CsK2OCl (P4/mbm)

This crystal was derived from RbK2OCl (P4/mbm; itself a constructed crystal) by replacing Rb by Cs.

We optimised the atoms and lattice with plane-wave PBEsol in our DFT code, keeping the symmetry. We then ran the hybrid HSE06 (our DFT code) on the result. For comparison we relaxed it with the machine-learned potential SevenNet-l3i5.

Computing times, on virtual CPUs of a shared AMD EPYC server
Method | k-points | One run
PBEsol (our DFT code) | 4×4×5 | 25 s on 1 CPU
r2SCAN (our DFT code) | 4×4×5 | 22 s on 1 CPU
v2-sregTM (VASP) | 4×4×5 | not given
DSH (VASP) | 2×2×3 | not given
HSE06 (our DFT code) | 2×2×3 | 37 s on 1 CPU
SevenNet-l3i5 | n/a | under 1 s on 1 CPU
One run is the wall time to compute the 10-atom cell from scratch, at fixed geometry with those k-points, plus any analysis of its bands, orbitals and charges, which differs between methods. One run of DSH (VASP) leaves out the run for its permittivity.

A machine-learned potential finds that this structure, once disturbed, distorts and gains at least 16 meV per atom.

The crystal is tetragonal (P4/mbm). Its primitive cell in POSCAR format:
CsK2OCl
1.0
7.1162 0 0
0 7.1162 0
0 0 5.745
O Cl K Cs
2 2 4 2
Direct
0 0 0.5
0.5 0.5 0.5
0 0.5 0
0.5 0 0
0.1827 0.6827 0.5
0.8173 0.3173 0.5
0.3173 0.1827 0.5
0.6827 0.8173 0.5
0 0 0
0.5 0.5 0

Cs has 4 Cl at 3.56 and 2 O at 2.87 Å; K has 2 Cl at 3.41 and 2 O at 2.61 Å.

Property | Method and value
Band gap (eV) | PBEsol gives 0.70, HSE06 gives 1.93
Formation energy (eV/atom) | PBEsol gives −1.408, SevenNet-l3i5 gives −1.381
Volume per atom (Å³) | PBEsol gives 29.09, SevenNet-l3i5 gives 31.67
Bulk modulus (GPa) | PBEsol gives 20, SevenNet-l3i5 gives 16
Harmonic-mean electron mass (m_e) | PBEsol gives 0.382

In PBEsol the gap is direct; the valence edge is mainly O p. The hybrid DSH in the program VASP disagrees on the band gap, giving 3.97 eV.

At 0 K, PBEsol finds a vibration that is very soft or unstable, though PBEsol in the program VASP finds no imaginary vibration at the zone centre.